Relaxed structures from a DFT study of Mo(NH2)Br3 adsorbed on Mo/N-terminated β-Mo2N(001)

They can include metastable forms and reference structures, such as a clean host or a free molecule. Learned potentials proposed many of the starting structures, and made any amorphous part.

A slab (Br3H2Mo73N37, net moment 0.9 μB), relaxed in rev-vdW-DF2 with the first 72 atoms held:
115
Lattice="12.0037 0 0 -3.0009 9.0027 0 0 0 25" pbc="T T F"
Mo 1.511 1.5 6
Mo 7.512 1.5 6
Mo -1.49 4.501 6
Mo 4.511 4.501 6
Mo 1.51 7.502 6
Mo 7.512 7.502 6
N 0.01 0 6.094
N 6.012 0 6.094
N 3.011 3.001 6.094
N 9.013 3.001 6.094
N 0.01 6.002 6.094
N 6.012 6.002 6.094
Mo 4.511 1.5 6.188
Mo 10.513 1.5 6.188
Mo 1.511 4.501 6.188
Mo 7.512 4.501 6.188
Mo -1.49 7.502 6.188
Mo 4.511 7.502 6.188
Mo 3.011 0 7.997
Mo 9.013 0 7.997
Mo 0.01 3.001 7.997
Mo 6.012 3.001 7.997
Mo 3.011 6.002 7.997
Mo 9.013 6.002 7.997
N 1.511 1.5 8.091
N 7.512 1.5 8.091
N -1.49 4.501 8.091
N 4.511 4.501 8.091
N 1.51 7.502 8.091
N 7.512 7.502 8.091
Mo 0.01 0 8.185
Mo 6.012 0 8.185
Mo 3.011 3.001 8.185
Mo 9.013 3.001 8.185
Mo 0.01 6.002 8.185
Mo 6.012 6.002 8.185
Mo 4.511 1.5 9.993
Mo 10.513 1.5 9.993
Mo 1.511 4.501 9.993
Mo 7.512 4.501 9.993
Mo -1.49 7.502 9.993
Mo 4.511 7.502 9.993
N 3.011 0 10.088
N 9.013 0 10.088
N 0.01 3.001 10.088
N 6.012 3.001 10.088
N 3.011 6.002 10.088
N 9.013 6.002 10.088
Mo 1.511 1.5 10.182
Mo 7.512 1.5 10.182
Mo -1.49 4.501 10.182
Mo 4.511 4.501 10.182
Mo 1.51 7.502 10.182
Mo 7.512 7.502 10.182
Mo 0.01 0 11.99
Mo 6.012 0 11.99
Mo 3.011 3.001 11.99
Mo 9.013 3.001 11.99
Mo 0.01 6.002 11.99
Mo 6.012 6.002 11.99
N 4.511 1.5 12.084
N 10.513 1.5 12.084
N 1.511 4.501 12.084
N 7.512 4.501 12.084
N -1.49 7.502 12.084
N 4.511 7.502 12.084
Mo 3.011 0 12.178
Mo 9.013 0 12.178
Mo 0.01 3.001 12.178
Mo 6.012 3.001 12.178
Mo 3.011 6.002 12.178
Mo 9.013 6.002 12.178
N 3.016 2.994 14.045
N 0.004 6.008 14.044
N 3.026 8.993 14.048
N 0.001 0.014 14.052
N 9.014 3.005 14.057
Mo 4.498 4.493 14.12
N 6.013 6.003 14.051
Mo 1.504 7.484 14.127
Mo 1.521 1.522 14.155
Mo 7.518 1.496 14.161
Mo -1.481 4.52 14.153
Mo 1.518 4.509 14.236
Mo 4.543 7.526 14.249
Mo 7.505 7.501 14.16
Mo 4.513 1.477 14.256
Mo 10.482 1.477 14.253
Mo 7.517 4.508 14.266
Mo -1.491 7.524 14.255
Mo 3.011 0.005 15.969
Mo 6.024 0.025 16.04
Mo 9.026 0.011 15.97
Mo 6.028 3.007 15.968
Mo 6.042 6.015 16.05
Mo 9.006 6 15.982
Mo 8.997 8.96 16.041
Mo 0.04 3.043 16.093
Mo 2.949 3.03 16.115
Mo 8.967 2.978 16.051
Mo 0.051 5.954 16.113
Mo 2.999 5.98 16.057
N 4.572 4.477 16.204
N 1.504 7.552 16.218
N 1.491 1.443 16.268
N 10.442 4.503 16.259
N 7.518 1.481 16.36
N 7.499 7.509 16.358
Mo 1.55 4.536 18.085
N 0.066 3.074 18.231
Br 3.356 6.32 18.639
H 0.352 2.183 18.653
Br 3.256 2.703 18.717
H -0.822 3.372 18.651
Br -0.269 6.263 18.718

A slab (Br3H2Mo73N37, net moment 0.9 μB), relaxed in rev-vdW-DF2 with the first 72 atoms held:
115
Lattice="12.0037 0 0 -3.0009 9.0027 0 0 0 25" pbc="T T F"
Mo 1.511 1.5 6
Mo 7.512 1.5 6
Mo -1.49 4.501 6
Mo 4.511 4.501 6
Mo 1.51 7.502 6
Mo 7.512 7.502 6
N 0.01 0 6.094
N 6.012 0 6.094
N 3.011 3.001 6.094
N 9.013 3.001 6.094
N 0.01 6.002 6.094
N 6.012 6.002 6.094
Mo 4.511 1.5 6.188
Mo 10.513 1.5 6.188
Mo 1.511 4.501 6.188
Mo 7.512 4.501 6.188
Mo -1.49 7.502 6.188
Mo 4.511 7.502 6.188
Mo 3.011 0 7.997
Mo 9.013 0 7.997
Mo 0.01 3.001 7.997
Mo 6.012 3.001 7.997
Mo 3.011 6.002 7.997
Mo 9.013 6.002 7.997
N 1.511 1.5 8.091
N 7.512 1.5 8.091
N -1.49 4.501 8.091
N 4.511 4.501 8.091
N 1.51 7.502 8.091
N 7.512 7.502 8.091
Mo 0.01 0 8.185
Mo 6.012 0 8.185
Mo 3.011 3.001 8.185
Mo 9.013 3.001 8.185
Mo 0.01 6.002 8.185
Mo 6.012 6.002 8.185
Mo 4.511 1.5 9.993
Mo 10.513 1.5 9.993
Mo 1.511 4.501 9.993
Mo 7.512 4.501 9.993
Mo -1.49 7.502 9.993
Mo 4.511 7.502 9.993
N 3.011 0 10.088
N 9.013 0 10.088
N 0.01 3.001 10.088
N 6.012 3.001 10.088
N 3.011 6.002 10.088
N 9.013 6.002 10.088
Mo 1.511 1.5 10.182
Mo 7.512 1.5 10.182
Mo -1.49 4.501 10.182
Mo 4.511 4.501 10.182
Mo 1.51 7.502 10.182
Mo 7.512 7.502 10.182
Mo 0.01 0 11.99
Mo 6.012 0 11.99
Mo 3.011 3.001 11.99
Mo 9.013 3.001 11.99
Mo 0.01 6.002 11.99
Mo 6.012 6.002 11.99
N 4.511 1.5 12.084
N 10.513 1.5 12.084
N 1.511 4.501 12.084
N 7.512 4.501 12.084
N -1.49 7.502 12.084
N 4.511 7.502 12.084
Mo 3.011 0 12.178
Mo 9.013 0 12.178
Mo 0.01 3.001 12.178
Mo 6.012 3.001 12.178
Mo 3.011 6.002 12.178
Mo 9.013 6.002 12.178
N 2.999 3.015 14.045
N 6.024 5.994 14.048
N 3.01 9.002 14.037
N 0.007 0.004 14.054
Mo 1.525 1.513 14.136
N 9.011 3.001 14.054
Mo 4.51 4.481 14.125
N -0.006 6.02 14.05
Mo 4.512 1.5 14.236
Mo 7.487 1.488 14.153
Mo -1.493 4.5 14.163
Mo 1.518 7.535 14.162
Mo 7.52 7.496 14.158
Mo 10.517 1.509 14.264
Mo 1.501 4.523 14.254
Mo 7.541 4.523 14.251
Mo -1.52 7.482 14.253
Mo 4.504 7.486 14.259
Mo 0.001 3.002 15.978
Mo 0.001 5.978 16.041
Mo 3.014 5.996 15.963
Mo 6.014 6.045 16.04
Mo 9.014 6.002 15.967
Mo 6.028 9.001 15.967
Mo 8.974 8.989 16.049
Mo 3.029 0.031 16.069
Mo 3.059 2.95 16.117
Mo 5.99 2.973 16.062
Mo 9.037 3.011 16.05
Mo 5.938 0.064 16.164
N 1.445 1.508 16.226
N 4.52 4.546 16.217
N 7.576 1.472 16.253
N 1.516 7.45 16.269
N -1.501 4.512 16.355
N 7.523 7.487 16.358
Mo 4.484 1.545 18.121
N 5.953 0.048 18.29
H 6.837 0.34 18.723
Br 6.309 3.251 18.68
Br 2.688 3.368 18.686
H 2.649 8.171 18.722
Br -0.248 8.749 18.689
